Relaxed structures: C2/c MgGeO3(010) on Pbam Bi2Al4O9(100)

2 cells of MgGeO3(010) on 2 of Bi2Al4O9(100), with [001] along [01-1]; the film is strained by −1.0% and −4.0% in the plane and +2.5% along its normal. The learned potential PET-MAD placed the film on the substrate, for up to three pairs of terminations. DFT then relaxed up to 6 Å on each side of the interface, with the rest of the substrate held and the rest of the film rigid, and the same atoms of each slab alone.

The interface (40 Al, 20 Bi, 40 Ge, 40 Mg and 210 O atoms), relaxed in r2SCAN+rVV10:
350
Lattice="5.6766 8.1016 0 -5.6766 8.1016 0 0 0 60.48" pbc="T T F"
Bi 0.001 1.065 7.657
Bi 0.001 9.166 7.657
O 0.001 7.503 8.87
O 0.001 15.604 8.87
O -4.306 9.891 8.981
O -1.372 9.881 8.985
O 1.371 9.891 8.981
O 4.304 9.881 8.985
O -2.84 7.452 9.071
O 2.837 7.452 9.071
Al -2.839 10.364 9.754
Al 2.838 10.364 9.754
Al -4.24 7.83 10.035
Al -1.436 7.832 10.031
Al 1.436 7.83 10.035
Al 4.241 7.832 10.031
O -2.839 11.942 10.375
O 2.837 11.942 10.375
O -0.001 0.478 11.108
O -0.001 8.58 11.108
O -2.843 9.054 11.075
O 2.834 9.054 11.075
O -4.228 6.399 11.177
O -1.449 6.402 11.177
O 1.448 6.399 11.177
O 4.227 6.402 11.177
Al -2.838 5.299 11.3
Al 2.839 5.299 11.3
Bi 0 2.693 11.427
Bi 0 10.794 11.427
Bi -0.001 6.749 12.701
Bi -0.001 14.851 12.701
Al -2.839 9.42 12.846
Al 2.837 9.42 12.846
O 0 4.592 12.889
O 0 12.694 12.889
O -1.408 2.356 13.022
O 1.407 2.356 13.025
O -2.839 4.758 12.969
O 2.838 4.758 12.969
O -1.408 10.458 13.022
O 1.406 10.458 13.025
Al -1.477 4.051 13.99
Al 1.477 4.051 13.99
O -2.838 8.102 13.99
O 2.838 8.102 13.99
Al -1.477 12.152 13.99
Al 1.477 12.152 13.99
O -1.421 5.721 14.964
O 1.421 5.721 14.964
O -2.838 11.447 15.047
O 2.838 11.447 15.047
O -1.421 13.822 14.964
O 1.421 13.822 14.964
O 0 3.496 15.091
Al -2.838 6.788 15.134
Al 2.838 6.788 15.134
O 0 11.598 15.091
Bi 0 1.337 15.274
Bi 0 9.439 15.274
Bi 0 5.388 16.553
Bi 0 13.49 16.553
O 0 7.547 16.736
Al -2.838 10.839 16.693
Al 2.838 10.839 16.693
O 0 15.649 16.736
O -2.838 7.396 16.78
O 2.838 7.396 16.78
O -4.256 9.771 16.864
O -1.421 9.771 16.864
O 1.421 9.771 16.864
O 4.256 9.771 16.864
O -2.838 4.051 17.838
O 2.838 4.051 17.838
Al -4.199 8.102 17.838
Al -1.477 8.102 17.838
Al 1.477 8.102 17.838
Al 4.199 8.102 17.838
O -4.256 6.432 18.811
O -1.421 6.432 18.811
O 1.421 6.432 18.811
O 4.256 6.432 18.811
O 0 0.554 18.939
O 0 8.656 18.939
O -2.838 8.807 18.895
O 2.838 8.807 18.895
Al -2.838 5.364 18.982
Al 2.838 5.364 18.982
Bi 0 2.713 19.122
Bi 0 10.815 19.122
Bi 0 6.764 20.401
Bi 0 14.866 20.401
Al -2.838 9.415 20.541
Al 2.838 9.415 20.541
O 0 4.605 20.584
O -2.838 4.757 20.628
O 2.838 4.757 20.628
O 0 12.707 20.584
O -1.421 2.381 20.712
O 1.421 2.381 20.712
O -1.421 10.482 20.712
O 1.421 10.482 20.712
Al -1.477 4.051 21.685
Al 1.477 4.051 21.685
O -2.838 8.102 21.685
O 2.838 8.102 21.685
Al -1.477 12.152 21.685
Al 1.477 12.152 21.685
O 1.393 5.741 22.603
O -1.401 5.746 22.654
O -2.841 11.441 22.713
O 2.848 11.455 22.71
O -1.416 13.87 22.678
O 1.405 13.856 22.659
O 0 3.513 22.81
Al -2.834 6.784 22.833
Al 2.808 6.783 22.833
O -0.008 11.626 22.795
Bi -0.009 9.466 22.958
Bi 0.034 1.347 23.063
Bi 0.023 5.423 24.225
Bi -0.013 13.524 24.265
Al -2.801 10.902 24.39
Al 2.883 10.911 24.374
O 0.018 7.634 24.543
O -1.427 9.786 24.505
O 1.462 9.854 24.464
O 2.654 7.107 24.612
O -2.797 7.16 24.605
O -4.206 9.821 24.595
O 4.246 9.78 24.574
O 0.034 15.761 24.636
O -2.756 4.258 25.313
O 2.99 4.275 25.278
Al 1.482 8.436 25.558
Al -1.389 8.347 25.658
Al -4.187 8.353 25.737
Al 4.309 8.358 25.784
Al -2.772 5.843 25.907
Al 2.817 5.829 25.944
O 4.319 6.472 26.538
O 2.829 8.742 26.61
O -2.763 8.771 26.65
O -4.234 6.384 26.651
O -1.305 6.372 26.657
O 0.095 8.657 26.783
O 0.065 0.568 26.992
O 1.458 6.003 26.987
Bi 0.072 7.018 28.027
Bi 0.026 14.985 28.036
O 0.903 3.862 30.091
O 3.809 7.825 30.105
O -4.478 8.079 30.108
O -1.649 12.13 30.103
Mg 1.083 1.938 30.299
Mg 3.842 5.907 30.475
Ge 0.822 4.895 31.421
Ge -4.417 7.002 31.432
Ge 3.698 8.938 31.381
Ge -1.568 11.043 31.389
O -3.145 5.847 31.534
O 2.416 10.076 31.541
O -0.514 1.872 31.643
O -0.452 6.047 31.566
O -0.295 9.896 31.558
O 2.272 5.945 31.697
Mg -0.371 7.973 31.724
O -3.039 10.015 31.653
Mg 2.474 12.01 31.69
O -0.198 14.069 31.69
O 0.917 3.897 32.949
O -4.492 8.001 32.946
O 3.759 7.953 32.935
O -1.654 12.041 32.937
Mg 1.059 9.996 33.146
Ge -0.497 2.833 33.179
O -1.853 3.921 33.162
Mg -1.793 5.942 33.15
Ge 2.337 6.915 33.217
O -1.729 7.963 33.179
O 0.976 7.988 33.194
Ge -3.074 9.061 33.187
O 1.13 12.009 33.17
Ge -0.234 13.083 33.208
Mg 2.47 3.925 34.405
Mg 5.306 7.969 34.408
O -0.318 1.84 34.542
O -3.254 10.053 34.549
O 2.52 5.9 34.562
O -0.413 14.093 34.557
O -3.164 5.893 34.662
O -0.418 5.996 34.665
O -0.321 9.95 34.661
O 2.427 10.044 34.663
Mg -0.374 7.974 34.822
Mg 2.475 12.018 34.816
Ge -0.221 4.971 36.005
Ge -3.354 6.92 36.003
Ge 2.617 9.022 36.005
Ge -0.516 10.97 36.003
Mg 1.052 1.895 36.058
O 1.161 3.936 36.065
Mg 3.89 5.946 36.058
O -4.735 7.955 36.064
O 3.999 7.987 36.065
O -1.897 12.006 36.064
O -1.653 3.921 36.239
O -1.922 7.968 36.24
O 1.185 7.972 36.239
O 0.916 12.019 36.24
O -3.34 5.943 37.518
O -0.233 5.947 37.52
O -0.502 9.994 37.518
O 2.606 9.997 37.52
O -0.259 1.912 37.696
Mg 2.471 3.92 37.702
O 2.58 5.963 37.696
Mg 5.31 7.971 37.702
O -3.315 9.979 37.695
O -0.477 14.03 37.695
Ge -1.641 2.947 37.754
Ge 1.198 6.998 37.754
Ge -1.933 8.944 37.755
Ge 0.905 12.995 37.755
Mg -1.787 5.946 38.977
Mg 1.052 9.997 38.977
O -1.835 3.947 39.114
O -1.738 7.944 39.114
O 1.004 7.998 39.114
O 1.101 11.995 39.114
O 1.099 3.892 39.188
O 3.937 7.943 39.188
O -4.674 7.997 39.189
O -1.835 12.048 39.189
Mg 1.051 1.895 39.325
Mg 3.889 5.945 39.325
Ge 0.903 4.894 40.547
Ge -4.479 6.996 40.548
Ge 3.742 8.945 40.547
Ge -1.641 11.047 40.548
O -0.478 5.929 40.607
O -3.097 5.962 40.608
Mg -0.367 7.971 40.601
O -0.258 10.013 40.608
O 2.36 9.98 40.607
Mg 2.471 12.022 40.601
O -0.503 1.892 40.783
O 2.335 5.943 40.783
O -3.072 9.997 40.782
O -0.234 14.048 40.782
O 0.917 3.918 42.061
O -4.49 7.972 42.063
O 3.756 7.968 42.061
O -1.652 12.023 42.063
O -1.896 3.903 42.238
Mg -1.786 5.946 42.245
O -1.678 7.988 42.239
O 0.942 7.954 42.238
Mg 1.052 9.996 42.245
O 1.16 12.039 42.239
Ge -0.514 2.868 42.298
Ge 2.324 6.919 42.298
Ge -3.06 9.023 42.297
Ge -0.221 13.074 42.297
Mg 2.471 3.921 43.52
Mg 5.309 7.972 43.52
O -0.319 1.868 43.657
O -3.159 5.918 43.731
O 2.52 5.919 43.657
O -0.416 5.972 43.732
O -3.254 10.023 43.657
O -0.32 9.968 43.731
O 2.422 10.023 43.732
O -0.415 14.074 43.657
Mg -0.369 7.971 43.868
Mg 2.47 12.021 43.868
Mg 1.052 1.895 45.144
Ge -0.221 4.971 45.091
Mg 3.89 5.946 45.144
Ge -3.354 6.92 45.09
O -4.735 7.955 45.15
Ge 2.617 9.022 45.091
Ge -0.516 10.97 45.09
O -1.897 12.006 45.15
O 1.161 3.936 45.151
O 3.999 7.987 45.151
O -1.653 3.921 45.325
O -1.922 7.968 45.326
O 1.185 7.972 45.325
O 0.916 12.019 45.326
O -3.34 5.943 46.604
O -0.233 5.947 46.606
O -0.502 9.994 46.604
O 2.606 9.997 46.606
O -0.259 1.912 46.782
Ge -1.641 2.947 46.84
Mg 2.471 3.92 46.788
O 2.58 5.963 46.782
Ge 1.198 6.998 46.84
Mg 5.31 7.971 46.788
Ge -1.933 8.944 46.841
O -3.315 9.979 46.781
Ge 0.905 12.995 46.841
O -0.477 14.03 46.781
Mg -1.788 5.945 48.02
Mg 1.05 9.996 48.02
O -1.833 3.97 48.18
O -1.742 7.92 48.179
O 1.006 8.02 48.18
O 1.096 11.97 48.179
O 1.095 3.869 48.284
O 3.933 7.92 48.284
O -4.667 8.02 48.284
O -1.829 12.071 48.284
Mg 1.05 1.894 48.448
Mg 3.889 5.945 48.448
Ge 0.909 4.87 49.64
Ge -4.484 7.021 49.641
Ge 3.748 8.921 49.64
Ge -1.645 11.072 49.641
O -3.135 5.933 49.662
O -0.441 5.958 49.661
Mg -0.37 7.971 49.698
O -0.296 9.983 49.662
O 2.397 10.009 49.661
Mg 2.469 12.022 49.698
O -0.516 1.87 49.905
O 2.322 5.921 49.905
O -3.06 10.022 49.905
O -0.222 14.073 49.905
Mg -1.788 5.945 51.122
Mg 1.051 9.995 51.122
O 0.87 3.888 51.155
O 3.708 7.938 51.155
O -4.444 8.005 51.155
O -1.606 12.056 51.155
O -1.856 4.023 51.302
O -1.723 7.866 51.303
O 0.983 8.074 51.302
O 1.116 11.917 51.303
Ge -0.592 2.86 51.45
Ge 2.247 6.911 51.45
Ge -2.984 9.034 51.45
Ge -0.145 13.084 51.45
Mg 2.469 3.921 52.38
Mg 5.308 7.972 52.38
O -0.515 1.773 52.741
O 2.324 5.824 52.741
O -3.058 10.12 52.742
O -0.219 14.171 52.742

The strained slab of C2/c MgGeO3(010) alone (40 Ge, 40 Mg and 120 O atoms), relaxed in r2SCAN+rVV10:
200
Lattice="5.6766 8.1016 0 -5.6766 8.1016 0 0 0 35.84" pbc="T T F"
O 0.923 3.8 6.598
O 3.761 7.851 6.598
O -4.474 8.085 6.597
O -1.636 12.136 6.597
Mg 1.063 1.892 6.942
Mg 3.901 5.942 6.942
Ge 0.844 4.881 7.895
Ge -4.395 7.004 7.894
Ge 3.682 8.932 7.895
Ge -1.557 11.055 7.894
O -3.128 5.844 8.04
O -0.425 6.04 8.04
O -0.289 9.895 8.04
O 2.414 10.091 8.04
O -0.535 1.868 8.179
O 2.303 5.919 8.179
Mg -0.357 7.968 8.211
O -3.016 10.018 8.179
Mg 2.481 12.018 8.211
O -0.178 14.069 8.179
O 0.922 3.891 9.438
O 3.761 7.942 9.438
O -4.475 7.994 9.439
O -1.636 12.044 9.439
Mg -1.776 5.942 9.643
Mg 1.062 9.993 9.643
Ge -0.495 2.841 9.701
O -1.849 3.928 9.677
Ge 2.343 6.892 9.701
O -1.704 7.956 9.677
O 0.99 7.979 9.677
Ge -3.057 9.043 9.7
O 1.134 12.007 9.677
Ge -0.219 13.094 9.7
Mg 2.481 3.917 10.9
Mg 5.319 7.968 10.9
O -0.31 1.84 11.056
O 2.528 5.891 11.056
O -3.241 10.045 11.055
O -0.403 14.096 11.055
O -3.15 5.893 11.159
O -0.403 5.991 11.16
O -0.312 9.943 11.159
O 2.436 10.042 11.16
Mg -0.357 7.967 11.318
Mg 2.481 12.018 11.318
Ge -0.21 4.968 12.502
Ge -3.342 6.916 12.501
Ge 2.629 9.018 12.502
Ge -0.504 10.967 12.501
Mg 1.064 1.892 12.555
O 1.172 3.933 12.562
Mg 3.902 5.942 12.555
O -4.724 7.952 12.561
O 4.011 7.984 12.562
O -1.885 12.002 12.561
O -1.642 3.918 12.736
O -1.911 7.965 12.737
O 1.197 7.969 12.736
O 0.928 12.016 12.737
O -3.328 5.94 14.015
O -0.221 5.943 14.017
O -0.49 9.991 14.015
O 2.617 9.994 14.017
O -0.247 1.909 14.193
Mg 2.483 3.917 14.2
O 2.591 5.96 14.193
Mg 5.321 7.968 14.2
O -3.304 9.976 14.193
O -0.465 14.027 14.193
Ge -1.629 2.944 14.252
Ge 1.209 6.995 14.252
Ge -1.922 8.941 14.252
Ge 0.916 12.992 14.252
Mg -1.775 5.943 15.475
Mg 1.063 9.994 15.475
O -1.823 3.944 15.611
O -1.726 7.941 15.611
O 1.015 7.995 15.611
O 1.112 11.992 15.611
O 1.11 3.889 15.685
O 3.949 7.94 15.685
O -4.662 7.994 15.687
O -1.824 12.045 15.687
Mg 1.062 1.891 15.823
Mg 3.901 5.942 15.823
Ge 0.915 4.891 17.044
Ge -4.467 6.993 17.046
Ge 3.753 8.942 17.044
Ge -1.629 11.044 17.046
O -0.466 5.926 17.104
O -3.085 5.958 17.105
Mg -0.355 7.968 17.098
O -0.247 10.009 17.105
O 2.372 9.977 17.104
Mg 2.483 12.019 17.098
O -0.491 1.889 17.28
O 2.347 5.94 17.28
O -3.061 9.994 17.279
O -0.222 14.045 17.279
O 0.929 3.914 18.558
O -4.479 7.969 18.56
O 3.767 7.965 18.558
O -1.64 12.02 18.56
O -1.884 3.9 18.736
Mg -1.775 5.942 18.743
O -1.666 7.985 18.736
O 0.954 7.951 18.736
Mg 1.064 9.993 18.743
O 1.172 12.036 18.736
Ge -0.503 2.865 18.795
Ge 2.336 6.916 18.795
Ge -3.048 9.02 18.795
Ge -0.21 13.071 18.795
Mg 2.482 3.918 20.017
Mg 5.321 7.968 20.017
O -0.307 1.865 20.154
O -3.147 5.914 20.228
O 2.531 5.915 20.154
O -0.405 5.969 20.23
O -3.242 10.02 20.154
O -0.309 9.965 20.228
O 2.434 10.019 20.23
O -0.404 14.071 20.154
Mg -0.357 7.967 20.366
Mg 2.481 12.018 20.366
Mg 1.064 1.892 21.641
O 1.172 3.933 21.648
Ge -0.21 4.968 21.589
Mg 3.902 5.942 21.641
Ge -3.342 6.916 21.587
O -4.724 7.952 21.647
O 4.011 7.984 21.648
Ge 2.629 9.018 21.589
Ge -0.504 10.967 21.587
O -1.885 12.002 21.647
O -1.642 3.918 21.822
O -1.911 7.965 21.823
O 1.197 7.969 21.822
O 0.928 12.016 21.823
O -3.328 5.94 23.101
O -0.221 5.943 23.103
O -0.49 9.991 23.101
O 2.617 9.994 23.103
O -0.247 1.909 23.279
Ge -1.629 2.944 23.338
Mg 2.483 3.917 23.286
O 2.591 5.96 23.279
Ge 1.209 6.995 23.338
Mg 5.321 7.968 23.286
Ge -1.922 8.941 23.338
O -3.304 9.976 23.279
Ge 0.916 12.992 23.338
O -0.465 14.027 23.279
Mg -1.776 5.941 24.517
Mg 1.062 9.992 24.517
O -1.821 3.966 24.677
O -1.731 7.916 24.676
O 1.017 8.017 24.677
O 1.108 11.967 24.676
O 1.106 3.865 24.781
O 3.944 7.916 24.781
O -4.656 8.017 24.781
O -1.817 12.068 24.781
Mg 1.062 1.891 24.945
Mg 3.9 5.941 24.945
Ge 0.921 4.867 26.137
Ge -4.472 7.018 26.138
Ge 3.759 8.918 26.137
Ge -1.634 11.069 26.138
O -3.123 5.929 26.16
O -0.429 5.955 26.158
Mg -0.358 7.968 26.195
O -0.285 9.98 26.16
O 2.409 10.006 26.158
Mg 2.48 12.018 26.195
O -0.504 1.867 26.403
O 2.334 5.918 26.403
O -3.048 10.019 26.402
O -0.21 14.07 26.402
Mg -1.776 5.941 27.619
Mg 1.062 9.992 27.619
O 0.881 3.884 27.653
O 3.719 7.935 27.653
O -4.432 8.002 27.652
O -1.594 12.053 27.652
O -1.844 4.02 27.799
O -1.711 7.863 27.8
O 0.994 8.07 27.799
O 1.127 11.913 27.8
Ge -0.58 2.857 27.947
Ge 2.258 6.907 27.947
Ge -2.972 9.03 27.948
Ge -0.134 13.081 27.948
Mg 2.481 3.918 28.878
Mg 5.319 7.969 28.878
O -0.503 1.77 29.238
O 2.335 5.821 29.238
O -3.046 10.117 29.239
O -0.208 14.168 29.239
